Relaxed surfaces of UAs2 (P4/nmm)

Miller indices refer to the conventional cell with roughly a = 4.0 Å, c = 8.1 Å. A slab's termination, or an adsorbate's site, needn't be the most stable one. Unless it was free, the lattice is the bulk crystal's, which may come from another functional.

A (001) slab (8 As and 4 U atoms), relaxed in RPBE:
12
Lattice="3.9511 0 0 0 8.1207 0 0 0 21.2666" pbc="T T F"
As 0.988 0.988 7.587
As 0.988 5.049 7.587
U 2.963 3.021 8.351
U 2.963 7.081 8.351
As 2.963 0.992 10.627
As 0.988 3.018 10.639
As 2.963 5.052 10.627
As 0.988 7.079 10.639
U 0.988 0.99 12.916
U 0.988 5.05 12.916
As 2.963 3.022 13.679
As 2.963 7.083 13.679

A (001) slab with H added as an adsorbate (16 As, 1 H and 8 U atoms), relaxed in RPBE with the first 16 atoms held:
25
Lattice="7.9021 0 0 0 8.1207 0 0 0 21.2666" pbc="T T F"
As 0.988 0.988 6.337
As 4.939 0.988 6.337
As 0.988 5.049 6.337
As 4.939 5.049 6.337
U 2.963 3.021 7.101
U 6.914 3.021 7.101
U 2.963 7.081 7.101
U 6.914 7.081 7.101
As 2.963 0.992 9.377
As 6.914 0.992 9.377
As 0.988 3.018 9.389
As 4.939 3.018 9.389
As 2.963 5.052 9.377
As 6.914 5.052 9.377
As 0.988 7.079 9.389
As 4.939 7.079 9.389
U 0.957 1.023 11.657
U 4.97 1.023 11.657
U 0.955 5.018 11.657
U 4.971 5.018 11.657
As 2.963 3.023 12.435
As 6.914 7.083 12.434
As 6.914 3.022 12.47
As 2.963 7.081 12.598
H 2.963 7.079 14.137

A (001) slab with CO added as an adsorbate (16 As, 1 C, 1 O and 8 U atoms, net moment 0.1 μB), relaxed in RPBE with the first 16 atoms held:
26
Lattice="7.9021 0 0 0 8.1207 0 0 0 21.2666" pbc="T T F"
As 0.988 0.988 6.337
As 4.939 0.988 6.337
As 0.988 5.049 6.337
As 4.939 5.049 6.337
U 2.963 3.021 7.101
U 6.914 3.021 7.101
U 2.963 7.081 7.101
U 6.914 7.081 7.101
As 2.963 0.992 9.377
As 6.914 0.992 9.377
As 0.988 3.018 9.389
As 4.939 3.018 9.389
As 2.963 5.052 9.377
As 6.914 5.052 9.377
As 0.988 7.079 9.389
As 4.939 7.079 9.389
U 0.988 0.992 11.731
U 4.939 0.991 11.664
U 0.988 5.051 11.664
U 4.939 5.051 11.673
As 2.966 3.025 12.442
As 6.911 3.025 12.442
As 2.966 7.082 12.442
As 6.911 7.082 12.442
C 0.984 1.002 14.276
O 0.983 1.002 15.425
